Relaxed point defects in Lu3AlO6 (R-3)

Each is one defect in a periodic cell, named by the atoms that it adds and removes. Nearby atoms may have rearranged, and its site needn't be the most stable one. Unless it was free, the lattice is the bulk crystal's, which may come from another functional.

O in place of one Al atom (Al7Lu24O49, charge -4, atomic moments summing to 0.9 μB), loosely relaxed in r2SCAN:
80
Lattice="0 0 -10.4285 -9.06 5.2308 -3.4762 9.06 5.2308 -3.4762" pbc="T T T"
O 0.568 9.043 -16.257
Lu -1.41 8.701 -15.258
O 2.859 8.045 -14.682
O -3.836 6.271 -14.589
O 5.089 6.343 -14.539
Al 0.02 5.256 -13.861
O 3.858 4.141 -13.166
O -5.131 4.17 -13.166
O 7.416 5.404 -13.177
O -1.155 8.586 -13.211
O 0.999 6.426 -12.786
O -1.491 5.453 -12.687
O 0.597 3.852 -12.648
Lu -3.648 5.783 -12.504
Lu 2.31 8.251 -12.539
Lu 5.398 5.726 -12.416
Al -4.526 2.629 -12.11
Lu -1.381 3.471 -11.755
Lu -6.779 4.914 -11.811
Lu 2.275 4.931 -11.763
Lu -0.744 7.284 -11.68
O -5.444 6.663 -11.637
O 3.577 6.669 -11.555
O -2.968 7.617 -11.44
O 5.422 3.839 -11.174
O 2.86 2.821 -11.121
O -3.53 4.006 -11.1
O 7.319 5.504 -10.958
O 0.855 8.584 -11.033
O -7.046 5.033 -9.778
O -1.02 3.923 -9.692
O 1.706 5.038 -9.692
O -0.641 6.71 -9.565
O 0.916 1.197 -9.274
O 5.121 6.43 -9.334
O -3.959 6.453 -9.228
O 3.081 8.046 -9.16
Lu 6.115 4.381 -9.125
Lu 2.306 2.943 -9.046
Lu -3.133 4.432 -9.037
Lu 0.907 8.283 -9.012
Al 0.023 5.199 -8.647
Lu -0.877 2.082 -8.271
Lu 3.22 6.036 -8.294
Lu -5.968 6.135 -8.314
Lu -2.275 7.516 -8.286
O -3.068 2.481 -8.189
O -0.881 9.214 -8.201
O 4.034 4.032 -8.146
O -5.103 4.086 -7.99
O 0.699 3.694 -7.718
O -1.645 5.41 -7.616
O 1.079 6.493 -7.627
O 7.038 5.459 -7.518
Al -4.509 2.637 -6.931
Al 4.567 2.662 -6.938
O -0.811 2.012 -6.194
O -5.477 6.495 -6.162
O 3.56 6.501 -6.226
O -2.854 7.593 -6.219
O 3.023 2.895 -5.887
O -3.554 3.817 -5.755
O 5.458 3.82 -5.659
Lu 0.81 3.168 -5.569
Lu -2.213 5.529 -5.553
Lu 1.423 7.007 -5.574
Lu 6.776 5.573 -5.457
Al -4.527 7.813 -5.197
Lu -5.323 4.718 -4.816
Lu 3.691 4.733 -4.786
Lu -2.305 2.239 -4.739
O -0.536 6.627 -4.692
O -7.494 5.011 -4.618
O 1.534 5.033 -4.604
O -0.951 4.053 -4.474
O 1.237 1.682 -4.125
Al -9.031 5.224 -3.545
O -2.874 2.456 -2.613
Lu 1.449 1.817 -2.093
O -0.514 1.445 -1.22

Lu in place of one O atom (Al8Lu25O47, charge +1, atomic moments summing to 1.5 μB), loosely relaxed in r2SCAN:
80
Lattice="0 0 -10.4285 -9.06 5.2308 -3.4762 9.06 5.2308 -3.4762" pbc="T T T"
O 0.582 9.008 -16.212
Al 4.503 7.825 -15.601
Lu -1.415 8.557 -15.297
O 2.874 8.019 -14.618
O -5.192 4.136 -13.17
O -1.051 9.055 -13.187
O -1.526 5.457 -12.801
O 0.964 6.424 -12.775
O 0.582 3.799 -12.743
O 7.591 5.426 -12.601
Lu 5.327 5.693 -12.63
Lu -3.705 5.704 -12.549
Lu 2.338 8.132 -12.537
Lu -1.414 3.507 -11.843
Lu 2.25 4.894 -11.793
Lu -0.814 7.289 -11.791
Lu -6.824 4.89 -11.736
O -5.465 6.611 -11.573
O 3.638 6.606 -11.597
O -3.005 7.508 -11.476
O 2.905 2.845 -11.142
O -3.542 3.937 -11.129
O 5.576 3.974 -11.093
O 0.662 8.89 -11.138
Lu 7.264 5.918 -10.351
Al -4.576 7.757 -10.359
O -1.019 4.159 -9.853
O 1.709 5.051 -9.723
O -0.622 6.843 -9.688
O -7.269 4.952 -9.623
O 1.064 1.188 -9.378
O 5.182 6.407 -9.315
O 3.03 8.047 -9.286
O -3.974 6.407 -9.198
Lu 2.358 2.946 -9.071
Lu -3.129 4.404 -9.068
Lu 0.855 8.357 -9.058
Lu 5.835 4.202 -8.886
Lu -0.686 2.315 -8.819
Al 0.031 5.312 -8.717
Al -8.891 5.195 -8.576
Lu 3.142 6.081 -8.324
Lu -2.285 7.52 -8.32
O -2.922 2.352 -8.183
Lu -5.922 6.054 -8.238
O -5.062 4.006 -8.087
O -0.962 9.271 -8.069
O 3.901 4.021 -8.003
O 0.656 3.707 -7.792
O 7.336 5.493 -7.765
O -1.635 5.466 -7.689
O 1.047 6.573 -7.686
Al -4.504 2.607 -6.971
Al 0.032 10.406 -6.932
O -5.562 6.502 -6.171
O 3.529 6.5 -6.238
O -2.892 7.622 -6.232
O 2.961 2.759 -5.79
O -3.609 3.84 -5.806
O 5.477 3.81 -5.828
Lu 0.719 3.033 -5.704
Lu -2.233 5.535 -5.628
Lu 6.812 5.549 -5.598
Lu 1.43 6.975 -5.598
Al -4.534 7.827 -5.2
Lu 3.648 4.658 -4.873
Lu -5.38 4.718 -4.816
Lu -2.423 2.441 -4.663
O -7.561 5.002 -4.656
O 1.498 4.958 -4.684
O -0.556 6.6 -4.67
O -0.962 4.002 -4.593
O 5.158 6.24 -4.23
O -3.87 6.297 -4.195
O 1.018 1.325 -4.139
Al 0.027 5.203 -3.507
O 3.884 4.119 -2.77
O -2.89 2.393 -2.632
Lu 1.404 1.786 -2.058
O -0.626 1.466 -1.002

Lu in place of one O atom (Al8Lu25O47, charge +3), loosely relaxed in r2SCAN:
80
Lattice="0 0 -10.4285 -9.06 5.2308 -3.4762 9.06 5.2308 -3.4762" pbc="T T T"
O 0.578 9.006 -16.203
Al 4.501 7.841 -15.625
Lu -1.396 8.528 -15.303
O 2.884 8.025 -14.618
O -5.193 4.137 -13.174
O -1.037 9.238 -13.194
O 0.586 3.799 -12.757
O -1.521 5.466 -12.821
O 0.97 6.429 -12.778
Lu 5.272 5.681 -12.706
Lu -3.703 5.7 -12.563
O 7.569 5.436 -12.534
Lu 2.332 8.138 -12.548
Al 0.112 10.385 -12.023
Lu -1.415 3.525 -11.869
Lu 2.24 4.894 -11.785
Lu -0.794 7.261 -11.765
Lu -6.813 4.883 -11.731
O -5.454 6.605 -11.561
O 3.664 6.613 -11.612
O -2.987 7.493 -11.478
O -0.635 1.495 -11.341
O 2.906 2.843 -11.151
O -3.53 3.935 -11.137
O 0.652 8.87 -11.134
O 5.624 4.023 -11.028
Lu 7.091 5.94 -10.466
Al -4.58 7.731 -10.338
O -1.003 4.154 -9.872
O 1.708 5.035 -9.713
O -0.628 6.835 -9.683
O -7.372 4.98 -9.636
O 1.057 1.177 -9.334
O 5.231 6.384 -9.322
O 3.033 8.036 -9.295
O -3.98 6.405 -9.181
Lu 2.377 2.933 -9.078
Lu -3.134 4.422 -9.074
Lu 0.85 8.352 -9.046
Lu -0.677 2.338 -8.886
Lu 5.828 4.177 -8.777
Al 0.032 5.312 -8.712
Lu 3.125 6.079 -8.324
Lu -2.288 7.519 -8.304
Lu -5.948 6.041 -8.243
O -2.859 2.345 -8.13
O -5.056 4.003 -8.1
O 3.897 4.017 -7.989
O -0.965 9.28 -8.039
O 0.636 3.67 -7.799
O -1.64 5.456 -7.693
O 7.363 5.489 -7.734
O 1.048 6.562 -7.685
Al -4.522 2.623 -6.957
Al 0.057 10.397 -6.922
O -5.583 6.497 -6.188
O 3.534 6.504 -6.248
O -2.891 7.64 -6.212
O 5.499 3.817 -5.862
O 2.965 2.755 -5.781
O -3.593 3.802 -5.781
Lu 0.768 3.068 -5.7
Lu -2.235 5.52 -5.628
Lu 6.834 5.552 -5.57
Lu 1.441 6.973 -5.599
Al -4.543 7.808 -5.207
Lu 3.657 4.66 -4.906
Lu -5.379 4.715 -4.817
Lu -2.356 2.407 -4.653
O -7.566 5.009 -4.655
O 1.509 4.952 -4.699
O -0.55 6.597 -4.66
O -0.945 3.99 -4.621
O 5.167 6.251 -4.266
O 0.955 1.326 -4.176
O -3.876 6.299 -4.208
Al 0.037 5.201 -3.513
O 3.893 4.116 -2.776
O -2.883 2.406 -2.67
Lu 1.398 1.786 -2.077

Lu in place of one O atom (Al8Lu25O47, charge +5), loosely relaxed in r2SCAN:
80
Lattice="0 0 -10.4285 -9.06 5.2308 -3.4762 9.06 5.2308 -3.4762" pbc="T T T"
O 0.529 9.048 -16.185
Lu -1.405 8.622 -15.219
O 2.832 8.068 -14.636
O -5.193 4.163 -13.193
O -1.039 9.183 -13.156
O 4.032 4.285 -13.117
O 0.686 3.84 -12.922
O -1.546 5.584 -12.896
O 7.402 5.474 -12.781
O 0.906 6.466 -12.775
Lu -3.728 5.78 -12.596
Lu 2.227 8.202 -12.568
Lu 2.227 4.93 -11.861
Lu -1.065 3.885 -11.805
Lu -6.864 4.938 -11.767
Lu 5.278 5.512 -11.82
Lu -0.849 7.378 -11.788
O -5.505 6.629 -11.58
O 3.509 6.69 -11.596
O -3.023 7.577 -11.526
O -3.347 3.753 -11.368
O 2.842 2.847 -11.224
O 0.594 8.964 -11.141
O 5.532 3.657 -10.935
Lu -2.503 1.97 -10.358
O 1.576 4.978 -9.789
O -1.097 3.803 -9.692
O -7.433 5.038 -9.719
O -0.695 6.721 -9.723
O 5.13 6.315 -9.568
O 0.882 1.218 -9.345
O -3.983 6.432 -9.263
O 2.989 8.055 -9.3
Lu 2.323 2.946 -9.142
Lu 0.823 8.329 -9.109
Lu -3.135 4.536 -8.975
Lu 5.915 4.295 -8.93
Al -9.031 5.239 -8.71
Al 0.014 5.253 -8.671
Lu 3.081 6.047 -8.398
O -2.988 2.4 -8.255
Lu -5.976 6.086 -8.317
Lu -2.312 7.5 -8.257
Lu -0.66 2.145 -8.186
O -5.115 4.058 -8.164
O 3.912 4.04 -8.084
O -0.94 9.239 -8.086
O 0.686 3.713 -7.669
O -1.665 5.415 -7.659
O 7.319 5.586 -7.745
O 1.004 6.551 -7.746
Al -4.638 2.689 -7.005
Al 4.488 2.592 -6.933
Al 0.019 10.36 -6.913
O 3.479 6.62 -6.368
O -0.604 1.559 -6.225
O -5.594 6.515 -6.24
O -2.892 7.611 -6.189
O -3.624 3.794 -5.881
O 5.49 3.793 -5.826
Lu 6.933 5.331 -5.759
O 3.023 2.862 -5.746
Lu 1.379 7.016 -5.7
Lu -2.282 5.541 -5.569
Lu 0.886 3.178 -5.538
Al 4.261 7.899 -5.278
Al -4.555 7.767 -5.216
Lu -2.251 2.277 -5.122
Lu -5.426 4.713 -4.861
Lu 3.733 4.735 -4.821
O -7.626 5.035 -4.65
O 1.557 5.082 -4.685
O 5.264 6.383 -4.726
O -0.568 6.645 -4.73
O -1.003 3.975 -4.588
O 0.982 1.332 -4.212
O -3.946 6.218 -4.233
Al 0.042 5.323 -3.589
Lu 1.383 1.765 -2.152
O -0.836 1.631 -1.264

Lu in place of one O atom (Al8Lu25O47, charge -1), loosely relaxed in r2SCAN:
80
Lattice="0 0 -10.4285 -9.06 5.2308 -3.4762 9.06 5.2308 -3.4762" pbc="T T T"
O 0.582 9.023 -16.226
Al -4.517 7.837 -15.609
Al 4.481 7.838 -15.583
Lu -1.426 8.564 -15.322
O -3.847 6.292 -14.59
O 2.838 8.041 -14.627
O -1.149 8.931 -13.233
O -5.22 4.156 -13.139
O -1.529 5.45 -12.772
O 0.966 6.421 -12.783
O 0.593 3.797 -12.717
O 7.608 5.428 -12.643
Lu 5.362 5.694 -12.624
Lu -3.717 5.694 -12.517
Lu 2.374 8.117 -12.536
Lu -1.407 3.49 -11.834
Lu 2.265 4.897 -11.804
Lu -0.831 7.303 -11.822
Lu -6.916 4.97 -11.682
O -5.479 6.629 -11.581
O 3.652 6.601 -11.612
O -3.028 7.513 -11.454
O 5.548 3.97 -11.152
O 0.672 8.897 -11.187
O 2.939 2.875 -11.113
O -3.549 3.935 -11.098
Lu 7.404 5.921 -10.251
Al -4.586 7.766 -10.347
O -1.016 4.178 -9.847
O 1.729 5.093 -9.742
O -0.623 6.85 -9.701
O -7.073 4.937 -9.552
O 1.082 1.232 -9.544
O 5.159 6.412 -9.369
O 3.035 8.054 -9.302
O -3.942 6.392 -9.211
Lu 0.86 8.355 -9.103
Lu 2.338 2.972 -9.046
Lu -3.102 4.394 -9.049
Lu 5.814 4.186 -8.94
Lu -0.671 2.287 -8.806
Al 0.035 5.323 -8.724
Al -8.698 5.265 -8.61
Lu 3.159 6.094 -8.327
Lu -2.274 7.518 -8.326
O -2.905 2.333 -8.21
Lu -5.842 6.086 -8.182
O -5.024 3.996 -8.071
O -0.96 9.256 -8.098
O 3.896 4.035 -7.988
O 0.665 3.775 -7.825
O -1.618 5.486 -7.678
O 7.107 5.455 -7.716
O 1.054 6.602 -7.702
Al -4.48 2.599 -6.987
Al 0.023 10.402 -6.975
O 3.516 6.511 -6.238
O -2.896 7.604 -6.243
O -5.519 6.501 -6.104
O 2.955 2.735 -5.791
Lu 0.563 2.925 -5.769
O 5.434 3.778 -5.758
O -3.615 3.856 -5.831
Lu -2.228 5.522 -5.617
Lu 6.755 5.538 -5.609
Lu 1.421 6.985 -5.603
Lu 3.591 4.641 -4.868
Lu -5.369 4.699 -4.788
Lu -2.491 2.435 -4.658
O -7.554 4.966 -4.688
O 1.466 4.966 -4.691
O -0.561 6.604 -4.683
O -1.004 4.008 -4.533
O 5.098 6.245 -4.215
O 1.13 1.311 -4.058
Al 0.024 5.189 -3.509
O 3.872 4.107 -2.784
O -2.903 2.403 -2.584
Lu 1.428 1.787 -1.995
O -0.633 1.425 -1.097

Lu in place of one O atom (Al8Lu25O47, charge -3, atomic moments summing to 1.3 μB), relaxed in r2SCAN:
80
Lattice="0 0 -10.4285 -9.06 5.2308 -3.4762 9.06 5.2308 -3.4762" pbc="T T T"
Al -4.47 7.863 -15.588
Al 4.478 7.865 -15.586
Lu -1.342 8.632 -15.271
O 2.807 8.067 -14.635
O -3.823 6.293 -14.546
O -5.209 4.13 -13.156
O -1.323 8.798 -13.151
O 0.607 3.815 -12.806
O -1.541 5.428 -12.771
O 7.574 5.434 -12.816
O 0.959 6.423 -12.774
Lu 5.375 5.711 -12.619
Lu -3.756 5.666 -12.473
Lu 2.379 8.129 -12.542
Lu -1.341 3.489 -11.796
Lu 2.238 4.892 -11.782
Lu -0.86 7.263 -11.795
Lu -7.084 5.001 -11.62
O -5.533 6.61 -11.568
O 3.641 6.61 -11.63
O -3.078 7.502 -11.431
O 5.573 4.005 -11.194
O 0.689 8.864 -11.212
O 3.042 2.921 -11.078
O -3.565 3.918 -11.068
Al 4.588 7.811 -10.446
Lu 7.565 5.886 -10.289
Al -4.619 7.758 -10.348
O -1.087 4.262 -9.817
O 1.132 1.122 -9.669
O 1.719 5.174 -9.738
O -0.648 6.853 -9.676
O -6.957 4.987 -9.47
O 5.129 6.377 -9.398
O 3.057 8.032 -9.276
O -3.939 6.39 -9.201
Lu 2.278 2.952 -9.077
Lu 0.877 8.32 -9.129
Lu 5.769 4.178 -8.984
Lu -3.104 4.381 -9.017
Lu -0.614 2.26 -8.942
Al 0.014 5.331 -8.709
Al -8.567 5.295 -8.578
Lu 3.156 6.068 -8.318
Lu -2.285 7.526 -8.307
O -2.888 2.332 -8.187
O -0.96 9.247 -8.211
Lu -5.789 6.126 -8.099
O -5.021 3.996 -8.007
O 3.858 4.012 -7.981
O 0.64 3.815 -7.822
O 6.922 5.448 -7.684
O 1.049 6.591 -7.697
O -1.639 5.507 -7.632
Al 0.022 10.351 -7.076
O 3.52 6.517 -6.235
O -2.872 7.635 -6.22
O -5.472 6.52 -6.032
O 0.583 8.961 -5.973
O 2.95 2.739 -5.762
Lu 0.588 2.939 -5.8
O -3.599 3.84 -5.798
O 5.403 3.771 -5.721
Lu -2.235 5.547 -5.573
Lu 6.712 5.557 -5.597
Lu 1.426 6.998 -5.619
Lu 3.583 4.654 -4.858
Lu -5.363 4.684 -4.778
O -7.54 4.938 -4.796
Lu -2.454 2.376 -4.678
O 1.465 4.977 -4.724
O -0.547 6.625 -4.663
O -0.993 4.016 -4.582
O 5.067 6.276 -4.213
O 1.202 1.316 -3.975
Al 0.029 5.19 -3.531
O 3.869 4.129 -2.787
O -2.88 2.453 -2.588
Lu 1.451 1.829 -1.874
O -0.638 1.384 -1.175

Lu in place of one O atom (Al8Lu25O47, charge +2, atomic moments summing to 0.8 μB), loosely relaxed in r2SCAN:
80
Lattice="0 0 -10.4285 -9.06 5.2308 -3.4762 9.06 5.2308 -3.4762" pbc="T T T"
O 0.585 9.002 -16.211
Al 4.501 7.834 -15.609
Lu -1.407 8.539 -15.316
O 2.878 8.027 -14.608
O -5.193 4.136 -13.172
O -1.014 9.183 -13.206
O -1.525 5.466 -12.813
O 0.964 6.432 -12.773
O 0.584 3.802 -12.748
Lu 5.299 5.686 -12.655
O 7.576 5.413 -12.599
Lu -3.707 5.706 -12.556
Lu 2.323 8.147 -12.535
Lu -1.414 3.522 -11.859
Lu 2.244 4.897 -11.785
Lu -0.811 7.287 -11.777
Lu -6.814 4.884 -11.733
O -5.46 6.609 -11.564
O 3.639 6.614 -11.6
O -2.994 7.512 -11.487
O -0.627 1.483 -11.383
O 2.906 2.844 -11.142
O -3.538 3.935 -11.137
O 5.598 3.982 -11.086
O 0.652 8.881 -11.123
Lu 7.195 5.939 -10.421
Al -4.568 7.755 -10.357
O -1.028 4.174 -9.872
O 1.709 5.04 -9.713
O -0.621 6.838 -9.688
O -7.364 4.993 -9.632
O 1.068 1.169 -9.35
O 5.216 6.407 -9.319
O 3.034 8.041 -9.286
O -3.977 6.405 -9.199
Lu 2.366 2.94 -9.069
Lu -3.133 4.41 -9.074
Lu 0.856 8.346 -9.042
Lu -0.687 2.31 -8.91
Lu 5.834 4.203 -8.876
Al 0.026 5.302 -8.716
Al -8.941 5.18 -8.518
Lu 3.14 6.08 -8.32
Lu -2.286 7.513 -8.316
Lu -5.937 6.055 -8.244
O -2.902 2.351 -8.15
O -5.069 4.013 -8.09
O -0.958 9.268 -8.057
O 3.907 4.022 -8.003
O 0.627 3.668 -7.802
O -1.64 5.456 -7.689
O 7.35 5.46 -7.724
O 1.049 6.556 -7.68
Al -4.512 2.615 -6.963
Al 0.049 10.392 -6.93
O -5.57 6.501 -6.181
O 3.531 6.504 -6.238
O -2.892 7.619 -6.23
O 2.965 2.763 -5.79
O -3.585 3.808 -5.786
O 5.484 3.812 -5.829
Lu 0.76 3.059 -5.7
Lu -2.235 5.524 -5.624
Lu 6.818 5.543 -5.567
Lu 1.436 6.975 -5.594
Al -4.536 7.819 -5.205
Lu 3.656 4.662 -4.883
Lu -5.374 4.712 -4.819
O -7.56 5.005 -4.658
O 1.503 4.956 -4.688
O -0.554 6.599 -4.664
Lu -2.368 2.398 -4.641
O -0.949 3.991 -4.612
O -3.874 6.295 -4.202
O 5.163 6.251 -4.239
O 0.988 1.328 -4.143
Al 0.031 5.205 -3.508
O 3.884 4.121 -2.772
O -2.885 2.399 -2.655
Lu 1.406 1.787 -2.06

Lu in place of one O atom (Al8Lu25O47, charge +4, atomic moments summing to 0.5 μB), loosely relaxed in r2SCAN:
80
Lattice="0 0 -10.4285 -9.06 5.2308 -3.4762 9.06 5.2308 -3.4762" pbc="T T T"
O 0.576 8.986 -16.207
Al 4.496 7.845 -15.616
Lu -1.389 8.528 -15.263
O 2.891 8.009 -14.614
O -0.968 9.254 -13.143
O -1.538 5.468 -12.859
O 0.573 3.793 -12.776
O 0.971 6.409 -12.774
Lu 5.278 5.674 -12.688
Lu -3.726 5.712 -12.591
O 7.589 5.432 -12.515
Lu 2.341 8.106 -12.548
Al 0.154 10.299 -11.959
Lu -1.431 3.558 -11.877
Lu 2.238 4.877 -11.778
Lu -0.791 7.234 -11.755
Lu -6.807 4.86 -11.731
O 3.668 6.597 -11.589
O -5.464 6.59 -11.547
O -2.985 7.484 -11.504
O -0.639 1.525 -11.314
O 2.892 2.813 -11.181
O -3.544 3.953 -11.14
O 0.686 8.822 -11.092
O 5.747 4.211 -10.924
Lu 7.087 5.927 -10.427
Al -4.58 7.725 -10.357
O -1.024 4.181 -9.891
O 1.687 4.998 -9.706
O -0.639 6.838 -9.667
O -7.404 4.963 -9.64
O 1.054 1.146 -9.317
O 5.242 6.424 -9.277
O 3.027 8.028 -9.279
O -3.974 6.425 -9.18
Lu 2.368 2.904 -9.093
Lu -3.139 4.432 -9.074
Lu -0.707 2.319 -9.003
Lu 0.848 8.324 -9.008
Lu 5.857 4.222 -8.674
Al 0.011 5.296 -8.708
Lu -5.948 6.028 -8.292
Lu 3.121 6.064 -8.329
Lu -2.291 7.536 -8.3
O -2.825 2.345 -8.107
O -5.059 3.992 -8.113
O 3.885 4 -8.014
O -0.974 9.295 -8.036
O 0.577 3.597 -7.804
O 7.443 5.589 -7.774
O -1.652 5.47 -7.689
O 1.047 6.521 -7.675
Al -4.532 2.628 -6.943
Al 0.065 10.378 -6.911
O 3.544 6.496 -6.25
O -5.626 6.47 -6.238
O -2.91 7.674 -6.191
O 5.535 3.853 -5.939
O 2.99 2.775 -5.779
O -3.61 3.834 -5.789
Lu 0.822 3.123 -5.689
Lu -2.239 5.541 -5.634
Lu 6.852 5.58 -5.558
Lu 1.445 6.968 -5.599
Al -4.617 7.733 -5.306
Lu 3.694 4.676 -4.909
Lu -5.407 4.709 -4.821
O -0.939 3.981 -4.667
O 1.532 4.947 -4.695
O -7.587 5.015 -4.668
O -0.543 6.59 -4.665
Lu -2.412 2.463 -4.612
O 5.195 6.246 -4.257
O 0.939 1.331 -4.238
O -3.914 6.32 -4.238
Al 0.039 5.203 -3.519
O -5.203 4.13 -2.756
O 3.911 4.098 -2.765
O -2.898 2.422 -2.652
Lu 1.366 1.778 -2.109

Lu in place of one O atom (Al8Lu25O47, charge -2, atomic moments summing to 0.8 μB), loosely relaxed in r2SCAN:
80
Lattice="0 0 -10.4285 -9.06 5.2308 -3.4762 9.06 5.2308 -3.4762" pbc="T T T"
O 0.591 9.009 -16.38
Al -4.477 7.853 -15.598
Al 4.456 7.865 -15.594
Lu -1.349 8.63 -15.285
O -3.833 6.295 -14.562
O 2.799 8.077 -14.641
O -1.279 8.811 -13.157
O -5.229 4.153 -13.149
O -1.543 5.439 -12.775
O 7.567 5.461 -12.803
O 0.965 6.425 -12.77
O 0.606 3.813 -12.7
Lu 5.376 5.712 -12.621
Lu -3.755 5.683 -12.49
Lu 2.381 8.126 -12.543
Lu -1.414 3.479 -11.849
Lu 2.279 4.911 -11.799
Lu -0.848 7.268 -11.79
Lu -7.073 5.023 -11.644
O -5.522 6.621 -11.565
O 3.649 6.619 -11.633
O -3.066 7.5 -11.428
O 5.567 3.988 -11.193
O 0.692 8.873 -11.193
O 2.985 2.908 -11.089
O -3.551 3.93 -11.086
Al -4.598 7.763 -10.331
Lu 7.503 5.85 -10.241
O -0.99 4.137 -9.84
O 1.066 1.272 -9.68
O 1.73 5.091 -9.742
O -0.631 6.824 -9.678
O -6.999 4.97 -9.5
O 5.119 6.374 -9.402
O 3.046 8.043 -9.292
O -3.923 6.385 -9.207
Lu 0.869 8.338 -9.109
Lu 2.319 2.967 -9.037
Lu 5.775 4.159 -8.984
Lu -3.087 4.387 -9.04
Lu -0.683 2.253 -8.77
Al 0.036 5.311 -8.713
Al -8.592 5.281 -8.583
Lu 3.164 6.084 -8.319
Lu -2.269 7.521 -8.305
O -2.897 2.342 -8.173
O -0.962 9.264 -8.191
Lu -5.786 6.103 -8.138
O -4.999 4 -8.043
O 3.875 4.022 -7.963
O 0.669 3.795 -7.809
O 6.903 5.447 -7.685
O -1.624 5.466 -7.66
O 1.058 6.588 -7.705
Al 0.007 10.412 -7.072
Al -4.466 2.59 -6.976
O 3.507 6.515 -6.236
O -2.861 7.613 -6.228
O -5.473 6.513 -6.065
O 2.955 2.736 -5.769
Lu 0.594 2.926 -5.77
O -3.601 3.839 -5.795
O 5.413 3.762 -5.71
Lu -2.218 5.534 -5.581
Lu 6.702 5.552 -5.599
Lu 1.419 7.001 -5.62
Lu 3.584 4.649 -4.858
Lu -5.363 4.688 -4.781
O -7.543 4.967 -4.76
Lu -2.455 2.37 -4.689
O 1.466 4.969 -4.69
O -0.543 6.621 -4.671
O -0.98 3.996 -4.532
O 5.059 6.28 -4.212
O 1.21 1.326 -4.021
Al 0.033 5.194 -3.505
O 3.878 4.118 -2.786
O -2.932 2.444 -2.616
Lu 1.463 1.811 -1.961
O -0.631 1.423 -1.219

Al in place of one O atom (Al9Lu24O47, charge +1), loosely relaxed in r2SCAN:
80
Lattice="0 0 -10.4285 -9.06 5.2308 -3.4762 9.06 5.2308 -3.4762" pbc="T T T"
O 0.583 9.031 -16.077
Lu -1.474 8.626 -15.384
O 2.917 8.077 -14.609
O 5.155 6.306 -14.539
Al -0.009 5.23 -13.879
O -1.025 9.092 -13.3
O 3.843 4.169 -13.122
O 0.579 3.798 -12.703
O -1.5 5.468 -12.719
O 0.952 6.473 -12.739
O 7.514 5.466 -12.583
Lu 2.323 8.189 -12.562
Lu -3.663 5.765 -12.54
Lu 5.337 5.761 -12.461
Al -4.511 2.605 -12.132
Al 4.492 2.618 -12.133
Lu -6.727 4.903 -11.9
Lu -1.406 3.475 -11.766
Lu -0.823 7.347 -11.751
Lu 2.221 4.935 -11.725
O -5.432 6.664 -11.59
O -2.975 7.658 -11.55
O 3.555 6.674 -11.543
O 0.644 9.012 -11.182
O 2.865 2.855 -11.061
O 5.514 3.917 -11.147
O -3.505 3.955 -11.146
Al -0.006 0.03 -10.246
O -7.363 5.042 -9.82
O -1.031 4.049 -9.733
O 1.668 5.071 -9.646
O -0.605 6.888 -9.65
O 5.097 6.421 -9.274
O -3.987 6.451 -9.258
O 2.974 8.094 -9.238
O 0.945 1.245 -9.101
Lu -3.16 4.431 -9.075
Lu 5.891 4.369 -9.1
Lu 2.288 2.982 -8.989
Lu 0.83 8.405 -8.862
Al 0 5.297 -8.663
Lu -0.886 2.229 -8.44
Lu -5.942 6.113 -8.29
Lu 3.131 6.105 -8.256
Lu -2.316 7.53 -8.281
O -3.054 2.461 -8.11
O -5.142 4.092 -8.072
O 3.969 4.071 -8.066
O 7.424 5.412 -7.76
O -1.008 9.203 -7.762
O 0.606 3.761 -7.672
O -1.677 5.474 -7.672
O 1.013 6.589 -7.589
Al -4.554 2.648 -6.93
Al 4.538 2.641 -6.935
O -0.694 1.6 -6.349
O -5.641 6.525 -6.185
O 3.522 6.503 -6.168
O -2.98 7.578 -6.236
Al -0.012 0.022 -5.898
O 2.978 2.857 -5.804
O -3.59 3.813 -5.771
O 5.487 3.856 -5.76
Lu 0.807 3.194 -5.626
Lu -2.252 5.539 -5.594
Lu 1.409 7.007 -5.508
Lu 6.805 5.575 -5.376
Lu -2.315 2.29 -4.799
Lu -5.359 4.726 -4.802
Lu 3.681 4.711 -4.779
O -0.965 3.997 -4.589
O 1.509 5.005 -4.582
O -0.6 6.623 -4.63
O 0.959 1.342 -4.284
O -7.454 5.043 -4.287
O -3.896 6.303 -4.188
Al -0.034 0.078 -3.467
O -5.073 4.119 -2.758
O -2.835 2.329 -2.7
Lu 1.408 1.807 -1.923
